Relaxed structures: In0.375Ga0.625As/In0.4375Al0.4375Ga0.125As on In0.375Ga0.625As(001)

Each layer is strained to the substrate's lattice, and an alloy is one quasirandom cell.

A superlattice of the two layers (Al11As48Ga17In20), relaxed in r2SCAN:
96
Lattice="8.2222 0 0 0 8.2222 0 0 0 35.0675" pbc="T T T"
Ga 0.013 4.175 0.674
Ga 4.098 4.164 0.705
In 0.012 8.169 0.718
Ga 4.097 8.159 0.705
As 6.17 4.224 2.049
As 2.052 4.206 2.082
As 2.167 8.12 2.197
As 6.054 8.106 2.165
In 2.095 2.09 3.61
In 6.126 2.091 3.573
Ga 2.09 6.123 3.609
Ga 6.13 6.124 3.601
As 8.219 6.161 4.935
As 8.211 2.046 5.101
As 4.113 6.058 5.056
As 4.121 2.161 5.223
Ga 4.113 4.149 6.618
In 8.219 4.148 6.607
In 4.113 8.182 6.616
In 8.218 8.173 6.613
As 2.157 4.128 8.098
As 6.063 4.129 8.101
As 2.054 8.217 8.212
As 6.167 8.216 8.216
Ga 2.089 2.095 9.527
Ga 6.132 2.095 9.527
Ga 2.088 6.138 9.519
Ga 6.132 6.138 9.519
As 8.219 6.063 10.821
As 8.22 2.171 10.866
As 4.112 6.168 10.926
As 4.111 2.053 10.972
Ga 4.113 4.14 12.317
Ga 8.219 4.148 12.327
Ga 4.113 8.188 12.344
In 8.218 8.202 12.312
As 2.07 4.195 13.69
As 6.15 4.187 13.707
As 2.144 8.131 13.789
As 6.076 8.138 13.806
In 2.096 2.081 15.227
Ga 2.092 6.132 15.202
Ga 6.128 6.133 15.212
In 6.121 2.081 15.267
As 0.004 6.071 16.54
As 4.106 6.154 16.67
As 0.017 2.14 16.765
As 4.086 2.046 16.898
Al 0.02 4.165 18.093
Al 4.093 4.159 18.132
In 0.023 8.152 18.142
Al 4.091 8.161 18.164
As 6.179 4.147 19.425
As 2.046 4.234 19.509
As 6.073 8.199 19.587
As 2.151 8.107 19.672
In 2.068 2.113 21.069
In 6.158 2.119 21.072
Al 2.068 6.111 21.089
In 6.156 6.112 21.128
As 3.991 6.047 22.59
As 0.117 6.071 22.572
As 0.004 2.155 22.662
As 4.112 2.159 22.68
Ga 0.042 4.142 24.097
Al 4.084 4.133 24.095
In 0.039 8.196 24.098
In 4.073 8.188 24.096
As 6.159 4.225 25.429
As 2.076 4.119 25.542
As 6.168 8.121 25.629
As 2.055 0.006 25.74
Ga 2.068 2.113 27.011
In 6.147 2.117 27.001
Al 2.069 6.124 27.007
Al 6.154 6.117 26.997
As 0.001 6.043 28.339
As 0.104 2.167 28.449
As 4.11 6.147 28.413
As 4.001 2.067 28.521
Al 4.079 4.137 29.847
In 0.038 8.186 29.849
Al 4.072 8.19 29.844
Al 0.039 4.139 29.874
As 6.157 4.097 31.15
As 6.063 0.016 31.252
As 2.076 4.218 31.281
As 2.16 8.119 31.383
In 2.094 2.089 32.827
In 6.126 2.092 32.825
Al 2.093 6.134 32.81
In 6.131 6.133 32.775
As 0.088 6.084 34.209
As 4.024 6.15 34.322
As 8.22 2.146 34.374
As 4.11 2.058 34.488
